Relaxed point defects in Zr3N4 (Pnma)

Each is one defect in a periodic cell, named by the atoms that it adds and removes. Nearby atoms may have rearranged, and its site needn't be the most stable one. Unless it was free, the lattice is the bulk crystal's, which may come from another functional.

One interstitial B atom (BN48Zr36, charge +1), loosely relaxed in r2SCAN:
85
Lattice="9.7969 0 0 0 9.8461 0 0 0 10.8171" pbc="T T T"
N 8.426 0.834 0.184
N 8.427 4.091 0.186
N 5.919 5.709 0.234
N 8.392 7.385 0.19
N 5.923 9.064 0.227
N 5.913 2.465 0.318
Zr 3.858 2.464 0.983
Zr 3.871 5.829 0.99
Zr 3.878 8.947 0.994
Zr 0.709 0.809 1.349
Zr 0.713 4.095 1.344
Zr 0.657 7.379 1.339
Zr 7.538 5.725 1.52
Zr 7.533 9.023 1.528
Zr 7.547 2.451 1.571
N 2.616 0.767 2.332
N 2.616 4.146 2.331
N 2.556 7.381 2.322
N 9.688 5.748 2.402
B 5.282 7.384 2.436
N 9.687 9.015 2.406
N 0 2.458 2.452
N 7.174 7.381 2.939
N 4.839 2.462 2.967
N 4.913 6.003 2.978
N 4.909 8.767 2.984
N 7.465 0.815 3.064
N 7.465 4.102 3.063
Zr 2.632 2.457 3.782
Zr 2.684 5.76 3.831
Zr 2.685 8.996 3.832
Zr 5.575 0.815 4.04
Zr 5.572 4.116 4.033
Zr 8.758 2.46 4.383
Zr 8.766 5.686 4.351
Zr 8.766 9.081 4.357
Zr 5.759 7.388 4.59
N 1.029 2.457 5.101
N 1.016 5.745 5.078
N 1.015 9.015 5.08
N 3.525 0.799 5.186
N 3.52 4.114 5.187
N 3.557 7.379 5.253
N 6.305 2.46 5.538
N 8.708 7.381 5.557
N 8.809 0.827 5.698
N 8.809 4.094 5.698
N 6.324 5.644 5.66
N 6.335 9.122 5.662
Zr 1.055 0.818 6.411
Zr 1.057 4.099 6.408
Zr 1.019 7.38 6.382
Zr 4.197 2.466 6.728
Zr 4.216 5.738 6.826
Zr 4.216 9.038 6.826
Zr 7.156 0.844 6.976
Zr 7.16 4.097 6.971
Zr 7.414 7.394 7.199
N 2.326 2.463 7.715
N 2.294 5.772 7.727
N 2.297 9.002 7.726
N 4.945 0.843 7.835
N 4.935 4.078 7.843
N 5.072 7.384 7.804
N 9.615 7.389 8.218
N 0.067 0.834 8.364
N 0.07 4.094 8.366
N 7.213 2.468 8.492
N 7.236 5.696 8.507
N 7.236 9.079 8.508
Zr 2.27 0.831 9.223
Zr 2.279 4.1 9.214
Zr 2.207 7.394 9.24
Zr 9.113 2.465 9.458
Zr 9.127 5.709 9.459
Zr 9.122 9.073 9.463
Zr 5.932 0.852 9.78
Zr 5.931 4.081 9.779
Zr 5.943 7.387 9.796
N 3.865 7.389 10.38
N 3.885 0.816 10.502
N 3.881 4.109 10.509
N 1.42 2.462 10.628
N 1.378 5.767 10.596
N 1.375 9.008 10.596

One interstitial B atom (BN48Zr36, charge +2, atomic moments summing to 0.7 μB), loosely relaxed in r2SCAN:
85
Lattice="9.7969 0 0 0 9.8461 0 0 0 10.8171" pbc="T T T"
N 8.409 0.829 0.187
N 8.408 4.094 0.189
N 8.384 7.384 0.189
N 5.881 9.043 0.245
N 5.906 2.464 0.312
N 5.878 5.724 0.252
Zr 3.861 2.465 0.987
Zr 3.819 5.758 0.963
Zr 3.825 9.014 0.965
Zr 0.705 4.096 1.35
Zr 0.653 7.381 1.342
Zr 0.705 0.817 1.35
Zr 7.536 5.696 1.507
Zr 7.538 9.061 1.506
Zr 7.53 2.457 1.575
N 2.628 0.757 2.319
N 2.627 4.161 2.316
N 2.555 7.38 2.323
N 9.669 5.752 2.396
N 9.671 9.013 2.396
N 0.012 2.459 2.454
B 5.582 7.385 2.563
N 4.98 6.036 2.889
N 7.106 7.385 2.921
N 4.973 8.733 2.894
N 4.843 2.463 2.959
N 7.477 0.825 3.066
N 7.478 4.093 3.068
Zr 2.647 2.46 3.788
Zr 2.695 5.772 3.834
Zr 2.695 8.992 3.831
Zr 5.593 0.821 4.039
Zr 5.591 4.106 4.035
Zr 8.767 5.682 4.348
Zr 8.767 9.087 4.35
Zr 8.765 2.461 4.378
Zr 5.727 7.386 4.701
N 1.036 2.46 5.098
N 1.021 5.754 5.065
N 1.021 9.008 5.065
N 3.532 0.794 5.174
N 3.532 4.122 5.174
N 3.585 7.379 5.236
N 6.311 2.461 5.527
N 8.692 7.383 5.543
N 8.814 0.824 5.696
N 8.813 4.098 5.697
N 6.313 5.635 5.674
N 6.314 9.136 5.674
Zr 1.05 0.817 6.403
Zr 1.048 4.103 6.404
Zr 0.996 7.383 6.384
Zr 4.194 2.463 6.727
Zr 4.206 5.718 6.846
Zr 4.207 9.054 6.844
Zr 7.159 0.845 6.972
Zr 7.159 4.089 6.97
Zr 7.428 7.389 7.215
N 2.319 2.462 7.706
N 2.28 5.774 7.723
N 2.281 8.998 7.723
N 4.942 0.85 7.843
N 4.94 4.07 7.844
N 5.043 7.384 7.823
N 9.597 7.387 8.214
N 0.062 0.836 8.366
N 0.061 4.091 8.368
N 7.204 2.461 8.501
N 7.231 5.694 8.524
N 7.232 9.078 8.521
Zr 2.25 0.839 9.212
Zr 2.25 4.096 9.211
Zr 2.226 7.392 9.245
Zr 9.104 2.466 9.459
Zr 9.125 5.709 9.463
Zr 9.122 9.071 9.462
Zr 5.94 0.842 9.776
Zr 5.943 4.086 9.774
Zr 5.931 7.384 9.799
N 3.861 7.386 10.446
N 3.873 0.826 10.492
N 3.872 4.098 10.491
N 1.403 2.461 10.627
N 1.391 5.76 10.596
N 1.39 9.009 10.597

One interstitial B atom (BN96Zr72, charge +3), loosely relaxed in r2SCAN:
169
Lattice="-9.7969 -9.8461 0 9.7969 -9.8461 0 -9.7969 0 10.8171" pbc="T T T"
N -1.409 -15.576 0.187
N -1.412 -12.309 0.178
N -1.41 -9.04 0.189
N 8.424 -9.029 0.205
N -1.373 -5.74 0.205
N -1.297 -2.462 0.25
N -3.933 -13.962 0.322
N -3.932 -10.655 0.321
N 5.934 -10.674 0.307
N -3.879 -7.379 0.283
N 5.916 -7.391 0.285
N -3.862 -4.096 0.306
Zr -6.038 -14.009 0.882
Zr -6.038 -10.606 0.884
Zr 3.872 -13.946 1.013
Zr 3.871 -10.671 1.014
Zr -5.937 -7.368 0.995
Zr 3.859 -7.402 0.996
Zr 0.699 -15.587 1.327
Zr 0.71 -12.31 1.332
Zr 0.697 -9.034 1.328
Zr 0.637 -2.464 1.34
Zr -9.119 -9.005 1.354
Zr 0.676 -5.77 1.354
Zr -2.217 -13.949 1.526
Zr -2.218 -10.676 1.527
Zr -2.275 -17.222 1.595
Zr -2.275 -7.401 1.595
Zr -2.249 -4.117 1.604
Zr -2.25 -0.814 1.605
N -7.086 -12.312 2.299
N 2.593 -12.309 2.315
N -7.191 -9.02 2.296
N 2.596 -9.028 2.306
N 2.605 -5.754 2.295
N -7.2 -5.744 2.306
N -0.055 -17.212 2.433
N -0.04 -13.949 2.413
N -0.039 -10.669 2.414
N -0.056 -7.406 2.434
N -9.77 -10.671 2.488
N 0.03 -4.1 2.491
B -5.678 -12.31 2.763
N -4.924 -17.199 2.946
N -4.923 -7.414 2.946
N -2.369 -15.534 3.048
N -5.085 -13.633 2.99
N -5.085 -10.985 2.987
N 4.863 -10.663 2.961
N -2.368 -9.083 3.048
N -4.935 -4.104 2.96
N -2.312 -18.868 3.075
N -2.28 -12.308 3.083
N -2.311 -5.746 3.075
N -2.301 -2.462 3.084
Zr 2.653 -10.672 3.804
Zr 2.638 -7.424 3.8
Zr -7.157 -7.343 3.8
Zr -7.142 -4.095 3.804
Zr -7.25 -14.048 3.868
Zr -7.244 -10.566 3.873
Zr -4.218 -18.866 4.043
Zr -4.217 -5.744 4.044
Zr -4.221 -15.606 4.076
Zr -4.218 -9.002 4.079
Zr -4.208 -2.46 4.05
Zr -3.89 -12.306 4.35
Zr -1.007 -13.962 4.355
Zr -10.859 -10.668 4.418
Zr -1.008 -10.652 4.356
Zr -10.84 -7.384 4.386
Zr -1.044 -7.384 4.387
Zr -1.064 -4.099 4.419
N 1.023 -13.948 5.084
N 1.022 -10.668 5.085
N -8.783 -7.391 5.086
N 1.012 -7.379 5.086
N -6.301 -15.547 5.158
N -8.829 -13.968 5.154
N -8.829 -10.646 5.154
N -6.298 -9.067 5.158
N 3.499 -9.013 5.186
N -6.297 -5.755 5.187
N -6.292 -2.461 5.195
N -6.411 -12.304 5.32
N -3.517 -17.161 5.542
N -3.514 -7.453 5.539
N -3.473 -13.973 5.61
N -13.289 -10.654 5.593
N -3.469 -10.641 5.61
N -3.491 -4.113 5.592
N -10.813 -12.306 5.721
N -1.019 -12.307 5.668
N -10.828 -8.998 5.71
N -1.001 -9.028 5.693
N -1.031 -5.767 5.71
N -10.798 -5.739 5.691
Zr -8.779 -15.612 6.442
Zr -8.716 -12.307 6.435
Zr 1.039 -12.307 6.389
Zr -8.78 -9.002 6.443
Zr 1.045 -9.026 6.395
Zr -8.751 -5.741 6.395
Zr -5.575 -4.102 6.743
Zr -5.577 -0.825 6.743
Zr -5.572 -17.222 6.755
Zr -5.588 -13.92 6.773
Zr -5.589 -10.698 6.775
Zr -5.572 -7.395 6.756
Zr -2.62 -15.599 6.995
Zr -12.436 -12.307 7.002
Zr -12.445 -9.041 7.001
Zr -2.619 -9.016 6.999
Zr -2.647 -5.727 7.003
Zr -2.462 -12.307 7.161
N -7.477 -17.214 7.707
N -7.477 -7.398 7.706
N -7.486 -4.101 7.709
N -7.488 -0.822 7.709
N -4.833 -15.587 7.839
N -7.466 -13.947 7.753
N -4.78 -12.307 7.842
N -7.465 -10.666 7.754
N -14.635 -9.011 7.816
N -4.831 -9.025 7.839
N -4.834 -5.757 7.815
N -4.85 -2.461 7.839
N -9.829 -2.46 8.322
N -9.741 -15.591 8.379
N -9.739 -12.306 8.369
N -9.74 -9.022 8.38
N 0.06 -9.016 8.372
N -9.737 -5.752 8.372
N -12.382 -13.952 8.492
N -2.549 -13.968 8.512
N -12.382 -10.659 8.493
N -2.55 -10.646 8.512
N -12.371 -7.388 8.476
N -2.574 -7.379 8.477
Zr -7.555 -18.84 9.182
Zr -7.52 -15.573 9.221
Zr -7.544 -12.303 9.242
Zr -7.521 -9.034 9.222
Zr -7.554 -5.767 9.184
Zr -7.541 -2.457 9.181
Zr -10.466 -13.944 9.44
Zr -10.468 -10.665 9.441
Zr -10.479 -17.219 9.471
Zr -0.653 -10.638 9.484
Zr -10.479 -7.39 9.469
Zr -10.447 -4.125 9.482
Zr -13.658 -12.31 9.81
Zr -3.882 -12.309 9.82
Zr -13.642 -9.023 9.792
Zr -3.848 -9.033 9.792
Zr -3.844 -5.751 9.794
Zr -13.642 -5.738 9.79
N -15.707 -8.979 10.449
N -5.89 -15.576 10.508
N -15.724 -12.31 10.469
N -5.9 -12.31 10.513
N -5.892 -9.044 10.51
N -5.91 -5.794 10.45
N -8.394 -17.222 10.612
N -8.391 -13.946 10.612
N -18.148 -10.664 10.623
N -8.392 -10.67 10.612
N -8.394 -7.394 10.613
N -8.353 -4.107 10.622
